Relaxed crystal structures

BiTeCl (Amm2), relaxed in r2SCAN+D4:
{"group": "Amm2", "cell": {"a": 4.359, "b": 4.289, "c": 12.386}, "sites": [["Bi", "2a", 0, 0, 0], ["Cl", "2a", 0, 0, 0.1994], ["Te", "2b", 0.5, 0, 0.4501]]}

Bi2TeS2 (Immm), relaxed in r2SCAN+D4:
{"group": "Immm", "cell": {"a": 4.229, "b": 5.522, "c": 13.784}, "sites": [["Bi", "4i", 0, 0, 0.1647], ["Te", "2b", 0, 0.5, 0.5], ["S", "4j", 0.5, 0, 0.299]]}
